Trigonal YCoF6 from first principles

This crystal was built from InCoF6 (R-3; itself a constructed crystal) by replacing In by Y.

Structure relaxed by r2SCAN in the program VASP. Also run on that structure: PBEsol+SOC (VASP) and RPA@r2SCAN (VASP). Relaxed separately: PBEsol (VASP).

Computing times, on virtual CPUs of a shared Intel Xeon server
Method | k-points | One run
r2SCAN (VASP) | 9×9×9 | not given
PBEsol (VASP) | 9×9×9 | not given
PBEsol+SOC (VASP) | 9×9×9 | not given
rMS-RPBEl (VASP) | 9×9×9 | not given
HSE06 (VASP) | 5×5×5 | not given
RPA@r2SCAN (VASP) | n/a | not given
PBEsol+DMFT (w2dynamics) | 8×8×8 | 11 min on 8 CPUs
One run is the wall time to compute the 8-atom cell from scratch, at fixed geometry with those k-points, plus any analysis of its bands, orbitals and charges, which differs between methods. The RPA's time for a cell covers about twenty starts of its program, on the primitive cell and several k-meshes, which count as one run. DMFT's k-points and times are for primitive cells, which can have fewer atoms, and one run covers its bands and all the iterations of its loop.

r2SCAN often misses the gap of magnetic compounds like this one. The RPA's numerical error is about 5 meV per atom in a crystal with a clear gap and 15 in one without (40 in a magnetic metal), or at times three times that, so it doesn't resolve smaller differences. Its formation energies count from magnetic elements whose own energies can be 0.1 to 0.2 eV per atom off. The density of states is a broadened average over interpolated bands, and can be 20% or more from the value at the Fermi level itself. The spins were started parallel, and another order may lie lower. The k-mesh alone can make changes of about 3% in the density of states, so its trend here is hardly resolved. A review of the runs doubts the density of states, as the average over energy may be far from the value at the Fermi level itself, and can even change the other way.

The crystal is trigonal, R-3 (No. 148, hexagonal axes), with a = 5.268 Å, c = 14.305 Å. Its sites are F 18f (0.0272, 0.3066, 0.0778); Co 3a (0, 0, 0); Y 3b (0, 0, 1/2).

Property | r2SCAN | PBEsol | PBEsol+SOC | RPA@r2SCAN
Formation energy (eV/atom) | −3.242 | −2.885 | n/a | −3.118
Spin moment per atom (μB) | 0.50 | 0.50 | 0.50 | n/a
Volume per atom (Å³) | 14.33 | 15.37 | n/a | n/a
Density of states at E_F (states/eV per atom) | 0.68 | 0.89 | 0.86 | n/a

It has no band gap in r2SCAN, and the states at the Fermi level are mainly Co d. Dynamical mean-field theory (PBEsol+DMFT in w2dynamics; U = 8.1 eV and J = 0.88 eV on Co d; a static U of 12 eV on F p) describes the paramagnet at 600 K. Such results depend on U and J, and a gap is typically 0.6 eV off. The paramagnet is an insulator, whose states are 90% Co d just below the gap and 98% just above. It has a gap of about 4.9 eV and unscreened d moments of up to 3.8 μB.

At 0 K, the machine-learned potential PET-OMat-S finds no imaginary vibration in a supercell of 64 atoms.